Relaxed structures from a DFT study of O on Se's site in free-standing monolayer 1T-PtSe2

They can include metastable forms and reference structures, such as a clean host or a free molecule. Learned potentials proposed many of the starting structures, and made any amorphous part.

A slab (OPt25Se49, charge +2), relaxed in r2SCAN+rVV10:
75
Lattice="18.4222 0 0 -9.2111 15.9541 0 0 0 19" pbc="T T F"
Se 17.086 1.48 7.81
Se -0.108 3.606 7.81
Se 2.03 0.955 8.191
Se 3.662 4.21 8.375
Se 1.788 7.394 8.411
Se 5.544 13.899 8.411
Se 9.239 13.869 8.375
Se 5.572 1.033 8.463
Se 9.228 1.059 8.522
Se 12.911 1.109 8.465
Se 7.372 4.237 8.496
Se 14.746 4.25 8.521
Se 11.065 4.252 8.542
Se -1.874 7.409 8.465
Se 5.505 7.439 8.466
Se 9.214 7.444 8.509
Se 12.904 7.436 8.542
Se -3.671 10.624 8.522
Se -0.015 10.642 8.464
Se 3.665 10.647 8.467
Se 11.07 10.642 8.496
Se 7.364 10.658 8.465
Se -5.477 13.803 8.462
Se -1.826 13.818 8.517
Se 1.83 13.838 8.464
Pt 0.055 0.148 9.452
Pt 1.742 3.069 9.452
Pt -1.773 3.151 9.62
Pt 3.641 6.323 9.727
Pt 7.398 12.83 9.727
Pt -5.51 15.945 9.739
Pt 11.076 0.002 9.818
Pt 14.752 0.047 9.762
Pt 5.489 3.178 9.759
Pt 9.206 3.19 9.843
Pt 12.919 3.201 9.848
Pt -0.034 6.346 9.762
Pt 7.348 6.379 9.805
Pt 14.741 6.356 9.848
Pt 1.828 9.546 9.77
Pt -5.528 9.578 9.842
Pt -1.833 9.553 9.818
Pt 5.517 9.578 9.78
Pt 9.203 9.592 9.805
Pt -7.376 12.802 9.759
Pt -3.676 12.756 9.831
Pt 0.015 12.755 9.822
Pt 3.7 12.789 9.77
Pt -1.832 15.951 9.832
Pt 11.045 6.387 9.855
O 0.044 2.102 10.357
Se 1.753 5.128 10.93
Se 7.489 15.062 10.93
Se 3.522 2.17 10.978
Se 0.011 8.428 11.048
Se 3.76 14.922 11.048
Se -7.487 15.009 10.978
Se 7.323 2.14 11.134
Se 14.876 2.149 11.075
Se -1.792 5.187 11.074
Se 5.47 5.301 11.083
Se 3.669 8.451 11.074
Se 7.348 8.521 11.111
Se -5.56 11.733 11.134
Se 1.886 11.675 11.098
Se 5.569 11.742 11.074
Se 9.198 11.758 11.083
Se -3.704 14.902 11.15
Se 11.072 2.127 11.164
Se 9.181 5.326 11.155
Se 12.896 5.318 11.19
Se -3.675 8.493 11.164
Se 11.031 8.531 11.155
Se -1.822 11.675 11.155
Se 0.032 14.885 11.155

A slab (OPt25Se49, charge +2), relaxed in r2SCAN+rVV10:
75
Lattice="18.4222 0 0 -9.2111 15.9541 0 0 0 19" pbc="T T F"
Se 5.517 1.01 8.048
Se 9.206 1.047 8.02
Se 1.935 1.053 7.982
Se 12.901 1.064 8.003
Se 16.611 1.068 8.007
Se 7.389 4.269 7.963
Se 11.088 4.267 7.99
Se 5.485 7.428 8.027
Se 9.225 7.471 7.987
Se 12.927 7.479 8.039
Se 3.653 10.617 8.045
Se 7.345 10.63 7.994
Se 1.821 13.814 8.045
Se 5.497 13.819 7.989
Se 9.175 13.837 7.96
Se 0.044 4.17 8.131
Se 3.603 4.232 8.087
Se 14.78 4.245 8.083
Se -1.813 7.429 8.076
Se 1.82 7.412 8.09
Se -0.011 10.627 8.083
Se -3.686 10.681 8.072
Se 11.051 10.689 8.057
Se -1.857 13.826 8.086
Se -5.552 13.917 8.121
Pt 9.24 15.899 9.244
Pt 11.059 0 9.346
Pt 5.562 3.21 9.306
Pt 9.231 3.2 9.31
Pt 12.911 3.199 9.335
Pt 16.567 3.173 9.347
Pt 7.378 6.393 9.312
Pt 11.063 6.398 9.32
Pt 5.512 9.563 9.347
Pt 9.212 9.59 9.321
Pt 7.349 12.761 9.301
Pt 11.013 12.789 9.304
Pt 5.532 15.947 9.315
Pt 7.376 0.006 9.386
Pt 1.907 3.094 9.433
Pt 0.007 6.337 9.421
Pt 3.673 6.351 9.393
Pt 14.737 6.374 9.37
Pt -1.853 9.571 9.396
Pt 1.831 9.555 9.395
Pt 12.872 9.608 9.362
Pt -3.703 12.8 9.415
Pt -0.007 12.76 9.395
Pt 3.673 12.755 9.351
Pt 3.681 0.077 9.491
Se 11.069 2.146 10.643
Se 7.395 2.172 10.642
Se 9.226 5.333 10.626
Se 7.386 8.514 10.642
Se 7.399 14.899 10.612
O 0.794 1.385 10.741
Se 14.762 2.099 10.672
Se 3.812 2.219 10.742
Se -1.845 5.251 10.714
Se 5.575 5.314 10.658
Se 12.875 5.321 10.684
Se -3.723 8.507 10.686
Se -0.017 8.486 10.723
Se 3.695 8.487 10.698
Se 11.032 8.514 10.673
Se -1.862 11.702 10.722
Se 1.848 11.695 10.705
Se 5.534 11.699 10.656
Se 9.193 11.744 10.654
Se -5.598 11.773 10.702
Se 0.017 14.908 10.7
Se 3.702 14.896 10.657
Se 1.841 5.241 10.759
Se -3.668 14.921 10.773
Se -7.521 15.788 11.04

A slab (OPt25Se49, charge +2), relaxed in r2SCAN+rVV10:
75
Lattice="18.4222 0 0 -9.2111 15.9541 0 0 0 19" pbc="T T F"
Se 1.872 1.049 8.01
Se 16.542 1.05 8.021
Se -0.009 4.302 8.017
Se 5.539 1.083 8.188
Se 9.208 1.089 8.245
Se 12.876 1.079 8.191
Se 3.634 4.23 8.246
Se 14.774 4.233 8.247
Se 1.863 7.449 8.19
Se -1.871 7.455 8.195
Se -3.709 10.621 8.248
Se -0.001 10.631 8.222
Se 3.705 10.624 8.241
Se -5.536 13.801 8.19
Se -1.85 13.828 8.222
Se 1.843 13.827 8.217
Se 5.537 13.81 8.191
Se 7.353 4.27 8.312
Se 11.055 4.266 8.305
Se 5.524 7.434 8.312
Se 12.88 7.433 8.303
Se 11.032 10.643 8.313
Se 7.379 10.652 8.315
Se 9.212 13.889 8.254
Se 9.198 7.454 8.363
Pt 3.664 0.009 9.447
Pt 0 0.126 9.372
Pt -1.751 3.143 9.371
Pt 1.735 3.137 9.364
Pt 7.355 0.01 9.546
Pt 11.059 0.005 9.546
Pt 14.753 0.012 9.459
Pt -0.003 6.371 9.458
Pt 1.849 9.56 9.545
Pt -3.699 12.764 9.55
Pt -0.001 12.763 9.548
Pt 3.699 12.766 9.541
Pt 5.476 3.183 9.571
Pt 9.207 3.192 9.62
Pt 12.932 3.181 9.568
Pt 3.651 6.345 9.575
Pt -3.664 6.353 9.568
Pt -1.845 9.564 9.553
Pt 5.525 9.577 9.622
Pt 12.888 9.569 9.618
Pt -7.385 12.809 9.578
Pt 7.386 12.819 9.581
Pt 7.347 6.377 9.675
Pt 11.056 6.375 9.663
Pt 9.204 9.596 9.675
O -0.004 2.136 10.176
Se 3.544 2.109 10.789
Se 14.864 2.114 10.794
Se -1.768 5.223 10.793
Se 1.756 5.212 10.796
Se -3.731 14.914 10.848
Se 3.723 14.912 10.849
Se -7.421 15.019 10.797
Se 7.423 15.026 10.803
Se 7.33 2.12 10.903
Se 11.083 2.116 10.902
Se 5.472 5.286 10.946
Se 12.937 5.29 10.934
Se -3.665 8.487 10.904
Se 0.004 8.469 10.854
Se 3.662 8.483 10.905
Se -5.538 11.729 10.907
Se -1.846 11.701 10.882
Se 1.85 11.699 10.875
Se 5.538 11.738 10.904
Se -0.005 14.896 10.877
Se 9.206 5.303 10.984
Se 7.352 8.519 10.99
Se 11.06 8.515 10.982
Se 9.21 11.764 10.951

A slab (OPt25Se49), relaxed in r2SCAN+rVV10:
75
Lattice="18.4222 0 0 -9.2111 15.9541 0 0 0 19" pbc="T T F"
Se 1.875 1.045 8.057
Se 16.547 1.046 8.059
Se -0.001 4.291 8.06
Se 5.542 1.075 8.215
Se 12.881 1.075 8.216
Se -1.859 7.452 8.216
Se 1.859 7.453 8.216
Se 0 10.635 8.241
Se -5.529 13.808 8.215
Se -1.844 13.828 8.24
Se 1.844 13.828 8.241
Se 5.529 13.809 8.216
Se 9.211 1.074 8.257
Se 3.638 4.228 8.268
Se 14.785 4.227 8.271
Se 7.358 4.256 8.294
Se 11.064 4.256 8.293
Se 5.523 7.436 8.293
Se 9.211 7.446 8.317
Se 12.9 7.436 8.293
Se -3.693 10.631 8.257
Se 3.693 10.631 8.258
Se 7.376 10.645 8.293
Se 11.047 10.645 8.293
Se 9.211 13.881 8.27
Pt 0 0.113 9.405
Pt -1.745 3.135 9.408
Pt 1.746 3.135 9.406
Pt 3.671 0.008 9.485
Pt 14.751 0.008 9.486
Pt 0 6.367 9.486
Pt 7.363 0.003 9.563
Pt 11.059 0.003 9.563
Pt 5.489 3.182 9.576
Pt 9.211 3.188 9.602
Pt 12.933 3.182 9.576
Pt -3.658 6.354 9.576
Pt 3.659 6.354 9.576
Pt 7.36 6.377 9.626
Pt 11.063 6.377 9.626
Pt -5.524 9.574 9.602
Pt -1.842 9.566 9.563
Pt 1.842 9.566 9.563
Pt 5.525 9.574 9.603
Pt 9.211 9.584 9.626
Pt -7.38 12.8 9.576
Pt -3.69 12.767 9.563
Pt 0 12.764 9.564
Pt 3.69 12.767 9.563
Pt 7.38 12.801 9.576
O 0.002 2.127 10.223
Se 3.566 2.112 10.814
Se 14.856 2.112 10.815
Se -1.77 5.224 10.814
Se 1.771 5.223 10.813
Se -7.415 15.001 10.812
Se 7.416 15.001 10.813
Se 7.344 2.122 10.899
Se 11.078 2.122 10.9
Se 5.492 5.298 10.921
Se 9.211 5.309 10.942
Se 12.931 5.298 10.921
Se -3.667 8.491 10.899
Se 0 8.472 10.865
Se 3.667 8.491 10.899
Se 7.361 8.514 10.943
Se 11.061 8.514 10.942
Se -5.534 11.724 10.9
Se -1.843 11.699 10.888
Se 1.843 11.699 10.888
Se 5.534 11.724 10.9
Se 9.211 11.741 10.921
Se -3.717 14.91 10.864
Se 0 14.892 10.888
Se 3.717 14.909 10.865

A slab (OPt25Se49, charge +1, net moment 1 μB), relaxed in r2SCAN+rVV10:
75
Lattice="18.4222 0 0 -9.2111 15.9541 0 0 0 19" pbc="T T F"
Se 1.878 1.043 8.032
Se 16.545 1.048 8.044
Se -0.004 4.293 8.045
Se 5.546 1.08 8.2
Se 12.877 1.079 8.208
Se 1.855 7.45 8.205
Se -1.865 7.452 8.21
Se -0.005 10.634 8.23
Se 3.692 10.631 8.249
Se -5.532 13.801 8.2
Se -1.847 13.829 8.232
Se 1.841 13.83 8.23
Se 5.53 13.813 8.204
Se 9.21 1.084 8.252
Se 3.637 4.229 8.258
Se 14.78 4.23 8.266
Se 7.357 4.269 8.299
Se 11.059 4.264 8.299
Se 5.515 7.439 8.304
Se 12.89 7.435 8.3
Se 9.199 7.454 8.338
Se -3.703 10.626 8.253
Se 11.035 10.641 8.301
Se 7.37 10.652 8.305
Se 9.21 13.883 8.259
Pt 0.005 0.117 9.386
Pt -1.747 3.136 9.397
Pt 1.745 3.13 9.386
Pt 3.677 0.004 9.462
Pt 14.754 0.01 9.477
Pt -0.002 6.363 9.478
Pt 7.365 0.005 9.556
Pt 11.06 0.003 9.558
Pt 5.489 3.184 9.57
Pt 9.21 3.193 9.609
Pt 12.931 3.182 9.576
Pt 3.65 6.347 9.578
Pt -3.66 6.353 9.576
Pt 7.35 6.381 9.649
Pt 11.057 6.379 9.641
Pt -1.843 9.564 9.559
Pt 1.842 9.561 9.554
Pt 5.518 9.578 9.615
Pt 12.893 9.571 9.609
Pt -7.382 12.8 9.572
Pt -3.692 12.762 9.556
Pt 0.001 12.762 9.557
Pt 3.694 12.768 9.553
Pt 7.382 12.812 9.58
Pt 9.203 9.591 9.65
O 0.005 2.125 10.202
Se 3.566 2.105 10.798
Se 14.86 2.111 10.809
Se -1.768 5.22 10.809
Se 1.764 5.208 10.808
Se -7.41 15.005 10.799
Se 7.426 15.015 10.809
Se 7.344 2.12 10.901
Se 11.081 2.117 10.902
Se 5.483 5.29 10.933
Se 12.932 5.295 10.926
Se -3.663 8.488 10.902
Se 0.004 8.466 10.862
Se 3.662 8.483 10.905
Se -5.533 11.723 10.902
Se -1.839 11.696 10.886
Se 1.85 11.695 10.883
Se 5.538 11.732 10.906
Se 9.213 11.752 10.936
Se -3.715 14.907 10.856
Se 0.004 14.888 10.886
Se 3.724 14.908 10.861
Se 9.209 5.308 10.959
Se 7.353 8.518 10.968
Se 11.06 8.515 10.96

A slab (OPt25Se49), relaxed in HSE06:
75
Lattice="18.4601 0 0 -9.23 15.9869 0 0 0 19" pbc="T T F"
Se 1.881 1.046 8.079
Se 16.579 1.046 8.079
Se 0 4.303 8.08
Se 5.553 1.077 8.238
Se 12.907 1.077 8.238
Se -1.864 7.469 8.238
Se 1.863 7.469 8.238
Se -5.54 13.836 8.238
Se 5.54 13.836 8.239
Se 9.23 1.076 8.28
Se 3.641 4.234 8.291
Se 14.819 4.234 8.293
Se 7.373 4.265 8.316
Se 11.088 4.264 8.316
Se 5.534 7.45 8.316
Se 9.23 7.461 8.34
Se 12.927 7.45 8.316
Se -3.701 10.653 8.28
Se 0 10.657 8.265
Se 3.701 10.653 8.28
Se 7.391 10.667 8.316
Se 11.069 10.667 8.316
Se -1.847 13.856 8.265
Se 1.847 13.856 8.265
Se 9.23 13.913 8.292
Pt 0 0.116 9.407
Pt -1.746 3.14 9.409
Pt 1.746 3.14 9.408
Pt 3.679 0.007 9.486
Pt 14.781 0.007 9.486
Pt 0 6.38 9.486
Pt 7.378 0.003 9.564
Pt 11.082 0.003 9.565
Pt 5.5 3.188 9.576
Pt 9.23 3.195 9.603
Pt 12.96 3.188 9.577
Pt -3.665 6.367 9.576
Pt 3.665 6.367 9.576
Pt 7.375 6.389 9.626
Pt 11.085 6.389 9.627
Pt -5.536 9.594 9.603
Pt -1.846 9.586 9.564
Pt 1.846 9.586 9.564
Pt 5.536 9.594 9.603
Pt 9.23 9.603 9.627
Pt -7.395 12.827 9.577
Pt -3.698 12.793 9.565
Pt 0 12.79 9.566
Pt 3.698 12.793 9.565
Pt 7.395 12.827 9.577
O 0 2.131 10.19
Se 3.574 2.116 10.791
Se 14.886 2.116 10.792
Se -1.774 5.235 10.791
Se 1.774 5.235 10.79
Se 0 8.49 10.844
Se -3.724 14.94 10.844
Se 3.724 14.94 10.844
Se -7.43 15.031 10.791
Se 7.43 15.031 10.791
Se 7.359 2.127 10.877
Se 11.101 2.127 10.877
Se 5.503 5.309 10.899
Se 9.23 5.32 10.921
Se 12.957 5.309 10.9
Se -3.675 8.507 10.877
Se 3.675 8.507 10.877
Se 7.376 8.531 10.921
Se 11.084 8.531 10.921
Se -5.546 11.748 10.878
Se -1.847 11.723 10.868
Se 1.847 11.723 10.868
Se 5.546 11.748 10.878
Se 9.23 11.765 10.9
Se 0 14.923 10.868

A slab (OPt25Se49, charge -1, net moment 1 μB), relaxed in r2SCAN+rVV10:
75
Lattice="18.4222 0 0 -9.2111 15.9541 0 0 0 19" pbc="T T F"
Se 1.868 1.049 8.073
Se 16.553 1.049 8.073
Se 0 4.286 8.073
Se 5.539 1.076 8.209
Se 9.211 1.075 8.245
Se 12.883 1.075 8.209
Se 3.665 4.244 8.238
Se 14.756 4.245 8.237
Se -1.858 7.451 8.209
Se 1.858 7.452 8.209
Se -3.693 10.632 8.245
Se 0 10.634 8.227
Se 3.693 10.632 8.245
Se -5.53 13.811 8.209
Se -1.844 13.829 8.227
Se 1.844 13.829 8.227
Se 5.529 13.811 8.209
Se 9.211 13.85 8.238
Se 7.373 4.261 8.273
Se 11.048 4.261 8.273
Se 5.533 7.447 8.274
Se 9.211 7.446 8.307
Se 12.888 7.447 8.273
Se 7.371 10.631 8.274
Se 11.05 10.63 8.273
Pt 0 0.087 9.401
Pt -1.768 3.149 9.401
Pt 1.767 3.148 9.401
Pt 3.671 0.009 9.483
Pt 14.751 0.009 9.483
Pt 0 6.367 9.483
Pt 7.363 0.004 9.552
Pt 11.059 0.004 9.552
Pt 5.489 3.183 9.566
Pt 9.211 3.189 9.591
Pt 12.933 3.183 9.565
Pt -3.659 6.354 9.566
Pt 3.658 6.354 9.566
Pt 7.355 6.375 9.613
Pt 11.066 6.375 9.612
Pt -5.525 9.575 9.591
Pt -1.842 9.567 9.552
Pt 1.842 9.567 9.552
Pt 5.524 9.575 9.592
Pt 9.211 9.589 9.613
Pt -7.381 12.801 9.566
Pt -3.69 12.767 9.552
Pt 0 12.764 9.55
Pt 3.69 12.768 9.552
Pt 7.38 12.801 9.566
O 0 2.128 10.202
Se 3.565 2.11 10.812
Se 14.856 2.111 10.812
Se -1.768 5.225 10.812
Se 1.767 5.224 10.812
Se -7.413 15.003 10.812
Se 7.413 15.003 10.812
Se 7.35 2.119 10.892
Se 11.072 2.119 10.892
Se 5.488 5.296 10.906
Se 9.211 5.308 10.927
Se 12.934 5.297 10.906
Se -3.668 8.498 10.892
Se 0 8.478 10.856
Se 3.667 8.498 10.892
Se 7.359 8.515 10.927
Se 11.062 8.515 10.927
Se -5.529 11.722 10.892
Se -1.841 11.701 10.876
Se 1.841 11.701 10.876
Se 5.528 11.722 10.892
Se 9.211 11.745 10.906
Se -3.712 14.907 10.856
Se 0 14.89 10.876
Se 3.711 14.907 10.856

A slab (OPt25Se49, charge -1, net moment 1 μB), relaxed in HSE06:
75
Lattice="18.4601 0 0 -9.23 15.9869 0 0 0 19" pbc="T T F"
Se 1.876 1.049 8.096
Se 16.586 1.05 8.096
Se 0 4.296 8.097
Se 5.552 1.077 8.226
Se 12.908 1.077 8.226
Se 3.681 4.258 8.245
Se 14.777 4.258 8.244
Se -1.862 7.466 8.227
Se 1.862 7.467 8.226
Se 0 10.655 8.244
Se -5.541 13.837 8.227
Se 5.541 13.837 8.227
Se -1.848 13.856 8.244
Se 1.848 13.856 8.244
Se 9.23 13.869 8.248
Se 9.23 1.078 8.261
Se 7.389 4.27 8.293
Se 11.07 4.27 8.292
Se 5.546 7.462 8.292
Se 9.23 7.461 8.326
Se 12.913 7.462 8.292
Se -3.702 10.652 8.262
Se 3.702 10.652 8.263
Se 7.387 10.651 8.293
Se 11.072 10.65 8.293
Pt 0 0.082 9.396
Pt -1.778 3.158 9.396
Pt 1.778 3.157 9.397
Pt 3.68 0.007 9.479
Pt 7.379 0.003 9.546
Pt 11.081 0.003 9.546
Pt 14.78 0.007 9.478
Pt 0 6.38 9.48
Pt -1.846 9.586 9.547
Pt 1.846 9.586 9.547
Pt -3.697 12.792 9.547
Pt 0 12.79 9.545
Pt 3.697 12.793 9.547
Pt 5.502 3.189 9.559
Pt 9.23 3.195 9.588
Pt 12.958 3.189 9.558
Pt -3.667 6.368 9.559
Pt 3.667 6.368 9.559
Pt 7.372 6.388 9.61
Pt 11.087 6.388 9.61
Pt -5.536 9.594 9.589
Pt 5.536 9.594 9.589
Pt 9.23 9.606 9.61
Pt -7.395 12.824 9.56
Pt 7.395 12.824 9.56
O 0 2.133 10.15
Se 3.582 2.117 10.782
Se 14.877 2.117 10.781
Se -1.779 5.241 10.781
Se 1.78 5.241 10.781
Se 0 8.498 10.832
Se -1.844 11.724 10.849
Se 1.845 11.725 10.85
Se -3.716 14.935 10.83
Se 0 14.92 10.849
Se 3.716 14.935 10.83
Se -7.426 15.023 10.781
Se 7.427 15.024 10.781
Se 7.365 2.121 10.865
Se 11.095 2.122 10.865
Se 5.5 5.307 10.878
Se 9.23 5.318 10.904
Se 12.96 5.307 10.877
Se -3.674 8.514 10.865
Se 3.674 8.514 10.866
Se 7.374 8.532 10.904
Se 11.086 8.532 10.904
Se -5.539 11.745 10.866
Se 5.539 11.746 10.867
Se 9.23 11.767 10.879

A slab (OPt25Se49, charge -2), relaxed in r2SCAN+rVV10:
75
Lattice="18.4222 0 0 -9.2111 15.9541 0 0 0 19" pbc="T T F"
Se 1.867 1.05 8.09
Se 16.556 1.05 8.086
Se 0 4.283 8.085
Se 5.536 1.075 8.212
Se 9.209 1.072 8.238
Se 12.884 1.073 8.207
Se 3.681 4.253 8.224
Se 14.74 4.253 8.22
Se -1.856 7.451 8.207
Se 1.856 7.451 8.207
Se -3.692 10.634 8.237
Se 0 10.635 8.219
Se 3.69 10.633 8.236
Se -5.532 13.814 8.211
Se -1.845 13.829 8.221
Se 1.844 13.828 8.219
Se 5.529 13.814 8.207
Se 9.21 13.832 8.224
Se 7.383 4.265 8.262
Se 11.033 4.264 8.257
Se 9.209 7.446 8.306
Se 5.542 7.457 8.257
Se 12.877 7.458 8.257
Se 7.367 10.617 8.256
Se 11.052 10.618 8.261
Pt 0 0.069 9.404
Pt -1.784 3.158 9.399
Pt 1.783 3.157 9.403
Pt 3.67 0.008 9.489
Pt 7.363 0.004 9.549
Pt 11.058 0.004 9.546
Pt 14.751 0.008 9.484
Pt 0 6.366 9.483
Pt -1.843 9.567 9.546
Pt 1.842 9.567 9.546
Pt -3.691 12.767 9.548
Pt 0 12.764 9.544
Pt 3.69 12.767 9.546
Pt 5.487 3.183 9.566
Pt 9.21 3.188 9.586
Pt 12.934 3.183 9.561
Pt -3.658 6.353 9.56
Pt 3.658 6.353 9.563
Pt 7.347 6.372 9.606
Pt 11.074 6.37 9.604
Pt -5.524 9.575 9.585
Pt 5.523 9.575 9.584
Pt 9.209 9.597 9.606
Pt -7.382 12.803 9.566
Pt 7.381 12.801 9.563
O -0.004 2.131 10.188
Se 3.557 2.105 10.822
Se 14.865 2.104 10.817
Se -1.758 5.22 10.817
Se 1.759 5.221 10.817
Se -7.413 15.012 10.823
Se 7.411 15.011 10.818
Se 7.355 2.116 10.892
Se 11.068 2.117 10.887
Se 5.482 5.293 10.902
Se 9.211 5.307 10.914
Se 12.939 5.294 10.897
Se -3.668 8.502 10.887
Se 0 8.482 10.853
Se 3.667 8.502 10.888
Se 7.357 8.516 10.915
Se 11.063 8.515 10.914
Se -5.524 11.718 10.891
Se -1.84 11.701 10.872
Se 1.839 11.702 10.871
Se 5.524 11.719 10.888
Se 9.21 11.751 10.902
Se -3.708 14.904 10.857
Se 0 14.888 10.872
Se 3.708 14.905 10.853

A slab (OPt25Se49, charge -2), relaxed in HSE06:
75
Lattice="18.4601 0 0 -9.23 15.9869 0 0 0 19" pbc="T T F"
Se 1.876 1.05 8.109
Se 16.585 1.052 8.109
Se -0.001 4.292 8.114
Se 5.55 1.076 8.226
Se 12.91 1.075 8.225
Se 3.698 4.268 8.229
Se 14.762 4.268 8.228
Se -1.858 7.466 8.226
Se 1.858 7.467 8.226
Se 0 10.655 8.238
Se -5.54 13.84 8.226
Se 5.54 13.84 8.226
Se -1.847 13.856 8.237
Se 1.848 13.856 8.238
Se 9.229 13.852 8.232
Se 9.23 1.075 8.254
Se 7.403 4.276 8.277
Se 11.055 4.276 8.276
Se 5.556 7.474 8.276
Se 9.23 7.463 8.324
Se 12.902 7.474 8.276
Se 7.384 10.639 8.278
Se 11.075 10.639 8.278
Se -3.699 10.654 8.254
Se 3.699 10.654 8.256
Pt 0.001 0.064 9.394
Pt -1.798 3.167 9.397
Pt 1.797 3.165 9.397
Pt 3.681 0.007 9.482
Pt 7.379 0.003 9.542
Pt 11.081 0.003 9.542
Pt 14.78 0.007 9.482
Pt 0 6.379 9.483
Pt -1.846 9.586 9.543
Pt 1.846 9.586 9.544
Pt -3.697 12.793 9.543
Pt 0 12.789 9.54
Pt 3.697 12.793 9.544
Pt 5.5 3.19 9.556
Pt 9.23 3.194 9.581
Pt 12.96 3.189 9.555
Pt -3.666 6.367 9.555
Pt 3.667 6.367 9.555
Pt 7.365 6.386 9.601
Pt 11.094 6.386 9.601
Pt -5.535 9.595 9.582
Pt 5.535 9.595 9.582
Pt 9.23 9.615 9.603
Pt -7.396 12.827 9.557
Pt 7.396 12.826 9.557
O 0.002 2.127 10.134
Se 3.576 2.11 10.79
Se 14.884 2.111 10.789
Se -1.772 5.236 10.788
Se 1.773 5.236 10.786
Se 0 8.503 10.831
Se -1.843 11.726 10.846
Se 1.843 11.726 10.847
Se -3.71 14.932 10.831
Se 0 14.918 10.845
Se 3.711 14.933 10.831
Se -7.426 15.034 10.787
Se 7.427 15.034 10.786
Se 7.37 2.119 10.862
Se 11.09 2.12 10.861
Se 5.495 5.304 10.87
Se 9.23 5.316 10.889
Se 12.964 5.304 10.869
Se -3.675 8.519 10.862
Se 3.675 8.519 10.863
Se 7.373 8.534 10.891
Se 11.087 8.534 10.89
Se -5.534 11.744 10.864
Se 5.535 11.744 10.864
Se 9.23 11.775 10.874

A slab (OPt25Se49), relaxed in rev-vdW-DF2:
75
Lattice="18.5935 0 0 -9.2967 16.1024 0 0 0 19" pbc="T T F"
Se 1.892 1.055 8.056
Se 16.701 1.056 8.057
Se -0.001 4.33 8.059
Se 5.593 1.085 8.213
Se 13.001 1.085 8.214
Se -1.876 7.521 8.214
Se 1.877 7.521 8.214
Se 0 10.733 8.239
Se -5.581 13.937 8.214
Se 5.58 13.937 8.214
Se -1.861 13.956 8.239
Se 1.861 13.956 8.24
Se 9.297 1.083 8.255
Se 3.672 4.268 8.267
Se 7.426 4.295 8.292
Se 11.167 4.295 8.291
Se 14.922 4.267 8.269
Se 5.574 7.505 8.292
Se 9.297 7.514 8.315
Se 13.02 7.505 8.291
Se -3.728 10.73 8.256
Se 3.727 10.73 8.256
Se 7.444 10.744 8.291
Se 11.15 10.743 8.291
Se 9.297 14.009 8.268
Pt 0 0.113 9.405
Pt -1.763 3.164 9.408
Pt 1.763 3.164 9.406
Pt 3.705 0.008 9.485
Pt 14.888 0.008 9.486
Pt 0 6.426 9.486
Pt 7.431 0.003 9.563
Pt 11.162 0.003 9.563
Pt 5.54 3.211 9.576
Pt 9.297 3.218 9.602
Pt 13.053 3.212 9.576
Pt -3.692 6.413 9.576
Pt 3.693 6.413 9.576
Pt 7.428 6.436 9.626
Pt 11.165 6.436 9.626
Pt -5.576 9.663 9.602
Pt -1.859 9.655 9.563
Pt 1.859 9.655 9.563
Pt 5.576 9.663 9.603
Pt 9.297 9.672 9.626
Pt -7.449 12.919 9.576
Pt -3.725 12.885 9.563
Pt 0 12.882 9.564
Pt 3.724 12.886 9.564
Pt 7.448 12.919 9.576
O 0.002 2.146 10.225
Se 3.6 2.131 10.815
Se 14.993 2.132 10.816
Se -1.787 5.273 10.816
Se 1.788 5.272 10.815
Se -7.484 15.139 10.814
Se 7.484 15.139 10.814
Se 7.412 2.141 10.9
Se 11.181 2.141 10.901
Se 5.543 5.347 10.922
Se 13.051 5.347 10.923
Se 9.297 5.358 10.944
Se -3.701 8.569 10.901
Se 0 8.551 10.867
Se 3.701 8.569 10.901
Se 7.43 8.593 10.944
Se 11.164 8.592 10.944
Se -5.585 11.833 10.901
Se -1.86 11.808 10.89
Se 1.86 11.808 10.89
Se 5.585 11.833 10.902
Se 9.297 11.849 10.923
Se -3.751 15.048 10.866
Se 0 15.03 10.89
Se 3.751 15.048 10.867

A slab (OPt25Se49, charge -1, net moment 1 μB), relaxed in rev-vdW-DF2:
75
Lattice="18.5935 0 0 -9.2967 16.1024 0 0 0 19" pbc="T T F"
Se 1.889 1.056 8.07
Se 16.705 1.057 8.07
Se 0 4.328 8.07
Se 5.59 1.084 8.212
Se 9.297 1.08 8.246
Se 13.003 1.083 8.212
Se 3.695 4.28 8.246
Se 14.898 4.281 8.245
Se -1.874 7.52 8.212
Se 1.874 7.52 8.213
Se -3.724 10.732 8.246
Se 0 10.734 8.231
Se 3.724 10.732 8.246
Se -5.581 13.94 8.212
Se 5.581 13.94 8.212
Se -1.86 13.956 8.231
Se 1.86 13.956 8.231
Se 9.297 13.983 8.246
Se 7.438 4.299 8.278
Se 11.155 4.299 8.278
Se 5.582 7.513 8.278
Se 9.297 7.515 8.313
Se 13.011 7.513 8.278
Se 7.441 10.732 8.278
Se 11.153 10.732 8.278
Pt 0 0.092 9.401
Pt -1.78 3.175 9.401
Pt 1.78 3.175 9.401
Pt 3.706 0.008 9.486
Pt 14.888 0.008 9.486
Pt 0 6.425 9.486
Pt 7.432 0.003 9.556
Pt 11.162 0.003 9.556
Pt 5.54 3.212 9.572
Pt 9.297 3.216 9.595
Pt 13.054 3.212 9.571
Pt -3.692 6.412 9.571
Pt 3.692 6.412 9.572
Pt 7.422 6.432 9.618
Pt 11.171 6.432 9.617
Pt -5.574 9.664 9.595
Pt -1.859 9.655 9.556
Pt 1.859 9.655 9.557
Pt 5.574 9.664 9.595
Pt 9.297 9.679 9.618
Pt -7.449 12.919 9.572
Pt -3.724 12.885 9.556
Pt 0 12.882 9.556
Pt 3.724 12.885 9.557
Pt 7.449 12.919 9.572
O 0 2.147 10.206
Se 3.594 2.129 10.816
Se 14.999 2.129 10.816
Se -1.782 5.269 10.816
Se 1.782 5.269 10.816
Se -7.484 15.146 10.816
Se 7.484 15.146 10.816
Se 7.418 2.138 10.896
Se 11.176 2.138 10.895
Se 5.539 5.345 10.915
Se 13.055 5.345 10.914
Se 9.297 5.357 10.93
Se -3.701 8.575 10.896
Se 0 8.556 10.862
Se 3.701 8.575 10.896
Se 7.428 8.593 10.93
Se 11.166 8.593 10.93
Se -5.58 11.83 10.896
Se -1.859 11.809 10.882
Se 1.859 11.809 10.883
Se 5.581 11.83 10.896
Se 9.297 11.854 10.915
Se -3.746 15.045 10.862
Se 0 15.029 10.882
Se 3.746 15.045 10.862
